Crystal record: La2Ru3CoZn4 (P-4m2)

This crystal was built from La2Ru3CoGa4 (P-4m2; itself a constructed crystal) by replacing Ga by Zn.

r2SCAN: meta-GGA DFT (our DFT code), gave the structure
HSE12s: hybrid DFT (our DFT code), relaxed for itself
PBEsol: plane-wave DFT (our DFT code), relaxed for itself

Computing times, on virtual CPUs of a shared AMD EPYC server
Method | k-points | One run
r2SCAN (our DFT code) | 8×8×4 | 1.9 min on 6 CPUs
PBEsol (our DFT code) | 8×8×4 | 2 min on 1 CPU
r2SCAN (our DFT code, second run) | 8×8×4 | 1.8 min on 16 CPUs
HSE12s (our DFT code) | 8×8×4 | 3.3 min on 16 CPUs
One run is the wall time to compute the 10-atom cell from scratch, at fixed geometry with those k-points, plus any analysis of its bands, orbitals and charges, which differs between methods.

A machine-learned potential finds that this structure, once disturbed, distorts and gains at least 67 meV per atom. r2SCAN tends to overstate a metal's moments. HSE12s tends to make a metal's bands too wide and its moments too large, so a GGA is often nearer to measurement. HSE12s is a refit of the screened hybrid HSE06, with more exact exchange of half the range. The density of states is a broadened average over interpolated bands, and can be 20% or more from the value at the Fermi level itself. Bulk La2Ru3CoZn4 was computed with parallel spins. At its relaxed geometry under PBEsol, one antiparallel start ends within 15 meV per magnetic atom, so the true order is left open. That test may not hold for r2SCAN, which finds much larger moments.

The crystal is tetragonal (P-4m2). Its primitive cell in fractional coordinates:
a, b, c = 4.468, 4.468, 9.205 Å; α, β, γ = 90°, 90°, 90°
Co 0 0 0
Zn 0 0.5 0.6214
Zn 0.5 0 0.3786
Zn 0 0.5 0.8919
Zn 0.5 0 0.1081
Ru 0.5 0.5 0
Ru 0.5 0.5 0.5
Ru 0 0 0.5
La 0 0.5 0.2653
La 0.5 0 0.7347

At 0 K, PBEsol finds it unstable, with imaginary vibration at the zone centre (down to 74i cm⁻¹).

Property | r2SCAN | HSE12s | PBEsol
Formation energy (eV/atom) | −0.039 | n/a | 0.025
Spin moment per atom (μB) | 0.15 | 0.22 | 0.07
Volume per atom (Å³) | 18.37 | n/a | 17.66
Density of states at E_F (states/eV per atom) | 0.87 | 0.33 | 1.16

It has no band gap in r2SCAN, and the states at the Fermi level are mainly Ru d and Co d. It has none in HSE12s either. With 10×10×5 k-points in place of 8×8×4, r2SCAN gives a spin moment per atom of 0.18 μB. Local-orbital PBEsol in the program CP2K has no result, as it didn't converge within the allowed steps.